Relaxed crystal structures

Be4SnS4 (P-3m1), relaxed in r2SCAN+rVV10:
{"group": "P-3m1", "cell": {"a": 3.422, "c": 16.633}, "sites": [["Be", "2d", "1/3", "2/3", 0.2683], ["Be", "2d", "1/3", "2/3", 0.6353], ["Sn", "1a", 0, 0, 0], ["S", "2d", "1/3", "2/3", 0.401], ["S", "2d", "1/3", "2/3", 0.768]]}

Be4SnS4 (R3m), relaxed in r2SCAN+rVV10:
{"group": "R3m", "cell": {"a": 3.404, "c": 43.046}, "sites": [["Sn", "3a", 0, 0, 0], ["Be", "3a", 0, 0, 0.0597], ["S", "3a", 0, 0, 0.7418], ["Be", "3a", 0, 0, 0.7911], ["S", "3a", 0, 0, 0.4741], ["Be", "3a", 0, 0, 0.5232], ["S", "3a", 0, 0, 0.2062], ["Be", "3a", 0, 0, 0.2555], ["S", "3a", 0, 0, 0.9381]]}

Be4SnS4 (I41md), relaxed in r2SCAN+rVV10:
{"group": "I4_1md", "cell": {"a": 3.46, "c": 48.321}, "sites": [["Sn", "4a", 0, 0, 0], ["Be", "4a", 0, 0, 0.7851], ["S", "4a", 0, 0, 0.5592], ["Be", "4a", 0, 0, 0.3347], ["S", "4a", 0, 0, 0.1094], ["Be", "4a", 0, 0, 0.8846], ["S", "4a", 0, 0, 0.6594], ["Be", "4a", 0, 0, 0.4343], ["S", "4a", 0, 0, 0.209]]}

Be4SnS4 (I4/m), relaxed in r2SCAN+rVV10:
{"group": "I4/m", "cell": {"a": 9.121, "c": 3.423}, "sites": [["Sn", "2b", 0, 0, 0.5], ["Be", "8h", 0.288, 0.1252, 0], ["S", "8h", 0.1074, 0.2885, 0]]}

Be4SnS4 (P3m1), relaxed in r2SCAN+rVV10:
{"group": "P3m1", "cell": {"a": 3.428, "c": 111.886}, "sites": [["Be", "1a", 0, 0, 0.0002], ["S", "1b", "1/3", "2/3", 0.0061], ["Be", "1b", "1/3", "2/3", 0.025], ["S", "1c", "2/3", "1/3", 0.0312], ["Be", "1c", "2/3", "1/3", 0.0501], ["S", "1a", 0, 0, 0.0563], ["Be", "1a", 0, 0, 0.0751], ["S", "1b", "1/3", "2/3", 0.0814], ["Be", "1b", "1/3", "2/3", 0.1002], ["S", "1c", "2/3", "1/3", 0.1065], ["Be", "1c", "2/3", "1/3", 0.1253], ["S", "1a", 0, 0, 0.1316], ["Be", "1a", 0, 0, 0.1504], ["S", "1b", "1/3", "2/3", 0.1567], ["Be", "1b", "1/3", "2/3", 0.1755], ["S", "1c", "2/3", "1/3", 0.1818], ["Be", "1c", "2/3", "1/3", 0.2006], ["S", "1a", 0, 0, 0.2069], ["Be", "1a", 0, 0, 0.2257], ["S", "1b", "1/3", "2/3", 0.232], ["Be", "1b", "1/3", "2/3", 0.2508], ["S", "1c", "2/3", "1/3", 0.2571], ["Be", "1c", "2/3", "1/3", 0.2759], ["S", "1a", 0, 0, 0.2822], ["Be", "1a", 0, 0, 0.301], ["S", "1b", "1/3", "2/3", 0.3073], ["Be", "1b", "1/3", "2/3", 0.3261], ["S", "1c", "2/3", "1/3", 0.3323], ["Be", "1c", "2/3", "1/3", 0.3512], ["S", "1a", 0, 0, 0.3574], ["Be", "1a", 0, 0, 0.3763], ["S", "1b", "1/3", "2/3", 0.3825], ["Be", "1b", "1/3", "2/3", 0.4014], ["S", "1c", "2/3", "1/3", 0.4076], ["Be", "1c", "2/3", "1/3", 0.4264], ["S", "1a", 0, 0, 0.4327], ["Be", "1a", 0, 0, 0.4515], ["S", "1b", "1/3", "2/3", 0.4578], ["Be", "1b", "1/3", "2/3", 0.4766], ["S", "1c", "2/3", "1/3", 0.4829], ["Be", "1c", "2/3", "1/3", 0.5017], ["S", "1a", 0, 0, 0.508], ["Be", "1a", 0, 0, 0.5268], ["S", "1b", "1/3", "2/3", 0.5331], ["Be", "1b", "1/3", "2/3", 0.5519], ["S", "1c", "2/3", "1/3", 0.5582], ["Be", "1c", "2/3", "1/3", 0.577], ["S", "1a", 0, 0, 0.5833], ["Be", "1a", 0, 0, 0.6021], ["S", "1b", "1/3", "2/3", 0.6084], ["Be", "1b", "1/3", "2/3", 0.6272], ["S", "1c", "2/3", "1/3", 0.6335], ["Be", "1c", "2/3", "1/3", 0.6523], ["S", "1a", 0, 0, 0.6586], ["Be", "1a", 0, 0, 0.6774], ["S", "1b", "1/3", "2/3", 0.6836], ["Be", "1b", "1/3", "2/3", 0.7025], ["S", "1c", "2/3", "1/3", 0.7087], ["Be", "1c", "2/3", "1/3", 0.7276], ["S", "1a", 0, 0, 0.7338], ["Be", "1a", 0, 0, 0.7526], ["S", "1b", "1/3", "2/3", 0.7589], ["Be", "1b", "1/3", "2/3", 0.7778], ["S", "1c", "2/3", "1/3", 0.784], ["Sn", "1c", "2/3", "1/3", 0.8081], ["Sn", "1a", 0, 0, 0.8348], ["Sn", "1b", "1/3", "2/3", 0.8578], ["Sn", "1c", "2/3", "1/3", 0.8821], ["Sn", "1a", 0, 0, 0.9063], ["Sn", "1b", "1/3", "2/3", 0.93], ["Sn", "1c", "2/3", "1/3", 0.9549], ["Sn", "1a", 0, 0, 0.9771]]}

Be4SnS4 (Pm), relaxed in r2SCAN+rVV10:
{"group": "Pm", "cell": {"a": 5.959, "b": 3.402, "c": 14.453, "beta": 96.19}, "sites": [["Be", "1a", 0, 0, 0], ["Be", "1a", 0.1502, 0, 0.5878], ["Be", "1a", 0.3831, 0, 0.1958], ["Be", "1a", 0.767, 0, 0.3894], ["Be", "1b", 0.2661, 0.5, 0.3915], ["Be", "1b", 0.5017, 0.5, 0.0008], ["Be", "1b", 0.6527, 0.5, 0.5845], ["Be", "1b", 0.8839, 0.5, 0.1935], ["Sn", "1a", 0.1099, 0, 0.8295], ["Sn", "1b", 0.5205, 0.5, 0.8137], ["S", "1a", 0.11, 0, 0.4384], ["S", "1a", 0.3455, 0, 0.0459], ["S", "1a", 0.4956, 0, 0.6305], ["S", "1a", 0.7285, 0, 0.2403], ["S", "1b", 0.2275, 0.5, 0.2421], ["S", "1b", 0.6121, 0.5, 0.4359], ["S", "1b", 0.8458, 0.5, 0.0436], ["S", "1b", 0.9928, 0.5, 0.638]]}

Be4SnS4 (Pm), no spin, relaxed in r2SCAN+rVV10:
{"group": "Pm", "cell": {"a": 5.923, "b": 3.418, "c": 14.503, "beta": 98.17}, "sites": [["Sn", "1a", 0.04, 0, 0.007], ["Sn", "1b", 0.4502, 0.5, 1.0057], ["Be", "1a", 0.0352, 0, 0.1857], ["Be", "1b", 0.533, 0.5, 0.1854], ["S", "1a", 0.7168, 0, 0.23], ["S", "1b", 0.2168, 0.5, 0.2341], ["Be", "1a", 0.7676, 0, 0.3789], ["Be", "1b", 0.2676, 0.5, 0.3814], ["S", "1a", 0.4524, 0, 0.429], ["S", "1b", 0.95, 0.5, 0.4282], ["Be", "1a", 0.5034, 0, 0.5765], ["Be", "1b", 0.0013, 0.5, 0.5756], ["S", "1a", 0.185, 0, 0.6237], ["S", "1b", 0.6869, 0.5, 0.6254], ["Be", "1a", 0.2363, 0, 0.7714], ["Be", "1b", 0.7379, 0.5, 0.7736], ["S", "1a", 0.9211, 0, 0.8218], ["S", "1b", 0.42, 0.5, 0.8187]]}

Be4SnS4 (Cm), relaxed in r2SCAN+rVV10:
{"group": "Cm", "cell": {"a": 5.936, "b": 3.427, "c": 111.988, "beta": 88.63}, "sites": [["Be", "2a", 0, 0, 0.0002], ["S", "2a", 0.3307, 0, 0.0061], ["Be", "2a", 0.3222, 0, 0.025], ["S", "2a", 0.6528, 0, 0.0312], ["Be", "2a", 0.6443, 0, 0.05], ["S", "2a", -0.0252, 0, 0.0563], ["Be", "2a", -0.0336, 0, 0.0751], ["S", "2a", 0.2969, 0, 0.0814], ["Be", "2a", 0.2884, 0, 0.1002], ["S", "2a", 0.6189, 0, 0.1065], ["Be", "2a", 0.6105, 0, 0.1253], ["S", "2a", -0.059, 0, 0.1315], ["Be", "2a", -0.0674, 0, 0.1503], ["S", "2a", 0.2631, 0, 0.1566], ["Be", "2a", 0.2546, 0, 0.1754], ["S", "2a", 0.5851, 0, 0.1817], ["Be", "2a", 0.5767, 0, 0.2005], ["S", "2a", -0.0928, 0, 0.2068], ["Be", "2a", -0.1013, 0, 0.2256], ["S", "2a", 0.2293, 0, 0.2319], ["Be", "2a", 0.2208, 0, 0.2507], ["S", "2a", 0.5513, 0, 0.2569], ["Be", "2a", 0.5429, 0, 0.2757], ["S", "2a", -0.1266, 0, 0.282], ["Be", "2a", -0.1351, 0, 0.3008], ["S", "2a", 0.1954, 0, 0.3071], ["Be", "2a", 0.187, 0, 0.3259], ["S", "2a", 0.5175, 0, 0.3322], ["Be", "2a", 0.509, 0, 0.351], ["S", "2a", -0.1604, 0, 0.3572], ["Be", "2a", -0.1689, 0, 0.3761], ["S", "2a", 0.1616, 0, 0.3823], ["Be", "2a", 0.1532, 0, 0.4011], ["S", "2a", 0.4837, 0, 0.4074], ["Be", "2a", 0.4752, 0, 0.4262], ["S", "2a", -0.1943, 0, 0.4325], ["Be", "2a", -0.2027, 0, 0.4513], ["S", "2a", 0.1278, 0, 0.4576], ["Be", "2a", 0.1193, 0, 0.4764], ["S", "2a", 0.4498, 0, 0.4826], ["Be", "2a", 0.4413, 0, 0.5014], ["S", "2a", -0.2282, 0, 0.5077], ["Be", "2a", -0.2366, 0, 0.5265], ["S", "2a", 0.0939, 0, 0.5328], ["Be", "2a", 0.0854, 0, 0.5516], ["S", "2a", 0.4159, 0, 0.5579], ["Be", "2a", 0.4074, 0, 0.5767], ["S", "2a", -0.2621, 0, 0.583], ["Be", "2a", -0.2706, 0, 0.6018], ["S", "2a", 0.0599, 0, 0.608], ["Be", "2a", 0.0514, 0, 0.6268], ["S", "2a", 0.3819, 0, 0.6331], ["Be", "2a", 0.3734, 0, 0.6519], ["S", "2a", -0.2961, 0, 0.6582], ["Be", "2a", -0.3046, 0, 0.677], ["S", "2a", 0.0259, 0, 0.6833], ["Be", "2a", 0.0174, 0, 0.7021], ["S", "2a", 0.3479, 0, 0.7084], ["Be", "2a", 0.3394, 0, 0.7272], ["S", "2a", -0.3301, 0, 0.7334], ["Be", "2a", 0.1614, -0.5, 0.7522], ["S", "2a", 0.4919, -0.5, 0.7585], ["Be", "2a", 0.4833, -0.5, 0.7773], ["S", "2a", 0.8138, -0.5, 0.7836], ["Sn", "2a", 0.81, -0.5, 0.8077], ["Sn", "2a", 0.2257, -0.5, 0.8344], ["Sn", "2a", 0.5407, 0.5, 0.8576], ["Sn", "2a", 0.219, -0.5, 0.883], ["Sn", "2a", 0.3739, 0, 0.9064], ["Sn", "2a", 0.0312, 0, 0.9297], ["Sn", "2a", 0.6828, 0, 0.9549], ["Sn", "2a", 0.0101, 0, 0.9772]]}

Be4SnS4 (Imm2), relaxed in r2SCAN+rVV10:
{"group": "Imm2", "cell": {"a": 3.433, "b": 34.226, "c": 4.937}, "sites": [["Sn", "2a", 0, 0, 0.89], ["Sn", "2b", 0, 0.5, 0.8771], ["Be", "4d", 0, 0.5762, 0.0174], ["S", "4d", 0, 0.0775, 0.7572], ["Be", "4d", 0, 0.1258, 0.0127], ["S", "4d", 0, 0.6245, 0.7579], ["Be", "4d", 0, 0.6748, 0.0104], ["S", "4d", 0, 0.1754, 0.7596], ["Be", "4d", 0, 0.2253, 0.0099], ["S", "4d", 0, 0.7248, 0.7595]]}

Be4SnS4 (R-3m), relaxed in r2SCAN+rVV10:
{"group": "R-3m", "cell": {"a": 3.418, "c": 170.538}, "sites": [["Be", "6c", 0, 0, 0.0231], ["Be", "6c", 0, 0, 0.0723], ["Be", "6c", 0, 0, 0.1218], ["Be", "6c", 0, 0, 0.228], ["Be", "6c", 0, 0, 0.2775], ["Be", "6c", 0, 0, 0.3727], ["Be", "6c", 0, 0, 0.4221], ["Be", "6c", 0, 0, 0.4716], ["Sn", "6c", 0, 0, 0.0082], ["Sn", "6c", 0, 0, 0.1753], ["S", "6c", 0, 0, 0.06], ["S", "6c", 0, 0, 0.1094], ["S", "6c", 0, 0, 0.191], ["S", "6c", 0, 0, 0.2404], ["S", "6c", 0, 0, 0.2899], ["S", "6c", 0, 0, 0.3603], ["S", "6c", 0, 0, 0.4098], ["S", "6c", 0, 0, 0.4592]]}
